Relaxed crystal structures

Zr4Sn3SiTe4 (P-42m), relaxed in r2SCAN:
{"group": "P-42m", "cell": {"a": 5.695, "c": 8.762}, "sites": [["Si", "1a", 0, 0, 0], ["Sn", "1d", 0.5, 0.5, 0], ["Sn", "2e", 0.5, 0, 0], ["Zr", "4n", 0.2421, 0.2421, 0.2586], ["Te", "4n", 0.2522, 0.2522, 0.6205]]}

GaZr4Sn3Te4 (P-42m), relaxed in r2SCAN:
{"group": "P-42m", "cell": {"a": 5.693, "c": 8.819}, "sites": [["Ga", "1a", 0, 0, 0], ["Sn", "1d", 0.5, 0.5, 0], ["Sn", "2e", 0.5, 0, 0], ["Zr", "4n", 0.2458, 0.2458, 0.2626], ["Te", "4n", 0.2505, 0.2505, 0.6189]]}

ZnZr4Sn3Te4 (P-42m), relaxed in r2SCAN:
{"group": "P-42m", "cell": {"a": 5.673, "c": 8.848}, "sites": [["Zn", "1a", 0, 0, 0], ["Sn", "1d", 0.5, 0.5, 0], ["Sn", "2e", 0.5, 0, 0], ["Zr", "4n", 0.2459, 0.2459, 0.2641], ["Te", "4n", 0.2501, 0.2501, 0.6202]]}

GaZr4Sn3Te2Se2 (P-42m), relaxed in r2SCAN:
{"group": "P-42m", "cell": {"a": 5.594, "c": 17.312}, "sites": [["Ga", "2g", 0, 0, 0.2429], ["Sn", "2h", 0.5, 0.5, 0.2422], ["Sn", "4m", 0, 0.5, 0.2427], ["Zr", "4n", 0.2461, 0.2461, 0.3771], ["Zr", "4n", 0.243, 0.243, 0.8929], ["Te", "4n", 0.2508, 0.2508, 0.561], ["Se", "4n", 0.2498, 0.2498, 0.058]]}

ZrSnGe (P4/nmm), relaxed in r2SCAN:
{"group": "P4/nmm", "origin": 2, "cell": {"a": 3.772, "c": 9.044}, "sites": [["Ge", "2a", 0.75, 0.25, 0], ["Zr", "2c", 0.25, 0.25, 0.2361], ["Sn", "2c", 0.25, 0.25, 0.5891]]}

GaZr4Sn3Te2S2 (P-42m), relaxed in r2SCAN:
{"group": "P-42m", "cell": {"a": 5.547, "c": 17.1}, "sites": [["Ga", "2g", 0, 0, 0.2387], ["Sn", "2h", 0.5, 0.5, 0.2364], ["Sn", "4m", 0, 0.5, 0.2379], ["Zr", "4n", 0.2463, 0.2463, 0.3744], ["Zr", "4n", 0.2384, 0.2384, 0.9007], ["Te", "4n", 0.2509, 0.2509, 0.5624], ["S", "4n", 0.2473, 0.2473, 0.0571]]}

Zr4GaSn3Po4 (P-42m), relaxed in r2SCAN:
{"group": "P-42m", "cell": {"a": 5.78, "c": 9.032}, "sites": [["Ga", "1a", 0, 0, 0], ["Sn", "1d", 0.5, 0.5, 0], ["Sn", "2e", 0.5, 0, 0], ["Zr", "4n", 0.2451, 0.2451, 0.2525], ["Po", "4n", 0.2509, 0.2509, 0.6219]]}

CuZr4Sn3Te4 (P-42m), relaxed in PBEsol:
{"group": "P-42m", "cell": {"a": 5.606, "c": 8.633}, "sites": [["Cu", "1a", 0, 0, 0], ["Sn", "1d", 0.5, 0.5, 0], ["Sn", "2e", 0.5, 0, 0], ["Zr", "4n", 0.2466, 0.2466, 0.2644], ["Te", "4n", 0.251, 0.251, 0.6216]]}

GaZr3Sn3NbTe4 (C2), relaxed in r2SCAN:
{"group": "C2", "cell": {"a": 11.336, "b": 11.333, "c": 8.705, "beta": 89.91}, "sites": [["Ga", "2a", 0, 0.0019, 0], ["Ga", "2a", 0, 0.5, 0], ["Sn", "4c", 0.2495, 0.2494, 0.0027], ["Sn", "2a", 0, 0.2487, 0], ["Sn", "2a", 0, 0.7503, 0], ["Sn", "4c", 0.249, 0.0003, 0.0021], ["Nb", "4c", 0.1214, 0.1227, 0.2568], ["Zr", "4c", 0.8776, 0.8783, 0.2628], ["Zr", "4c", 0.8768, 0.3759, 0.2625], ["Zr", "4c", 0.1233, 0.6226, 0.2595], ["Te", "4c", 0.1224, 0.1253, 0.6169], ["Te", "4c", 0.8745, 0.878, 0.6223], ["Te", "4c", 0.8745, 0.3715, 0.6223], ["Te", "4c", 0.1285, 0.6255, 0.6194]]}

GaZr4Sn3Te2Se2 (P21/m), relaxed in r2SCAN:
{"group": "P2_1/m", "cell": {"a": 7.896, "b": 3.946, "c": 17.352, "beta": 90}, "sites": [["Ga", "2e", 0.875, 0.25, 0.2429], ["Sn", "2e", 0.3751, 0.25, 0.2424], ["Sn", "2e", 0.1094, 0.75, 0.2429], ["Sn", "2e", 0.6406, 0.75, 0.2431], ["Zr", "2e", 0.1216, 0.25, 0.3769], ["Zr", "2e", 0.6284, 0.25, 0.3773], ["Zr", "2e", 0.8749, 0.75, 0.1072], ["Zr", "2e", 0.375, 0.75, 0.1066], ["Te", "2e", 0.8751, 0.75, 0.4396], ["Te", "2e", 0.3749, 0.75, 0.4384], ["Se", "2e", 0.1251, 0.25, 0.058], ["Se", "2e", 0.6249, 0.25, 0.0581]]}

GaZr4Sn3Te2Se2 (Pm), relaxed in r2SCAN:
{"group": "Pm", "cell": {"a": 7.335, "b": 3.906, "c": 9.591, "beta": 89.93}, "sites": [["Zr", "1a", 0.223, 0, 0.339], ["Zr", "1b", 0.2547, 0.5, 0.8713], ["Zr", "1b", 0.7227, 0.5, 0.6991], ["Zr", "1a", 0.6977, 0, 0.1749], ["Ga", "1a", 0.0945, 0, 0.0609], ["Sn", "1b", 0.8724, 0.5, 0.9849], ["Sn", "1b", 0.3452, 0.5, 0.5625], ["Sn", "1a", 0.5985, 0, 0.4787], ["Te", "1a", 0.0445, 0, 0.6828], ["Te", "1b", 0.9024, 0.5, 0.3623], ["Se", "1b", 0.3991, 0.5, 0.163], ["Se", "1a", 0.5428, 0, 0.8782]]}
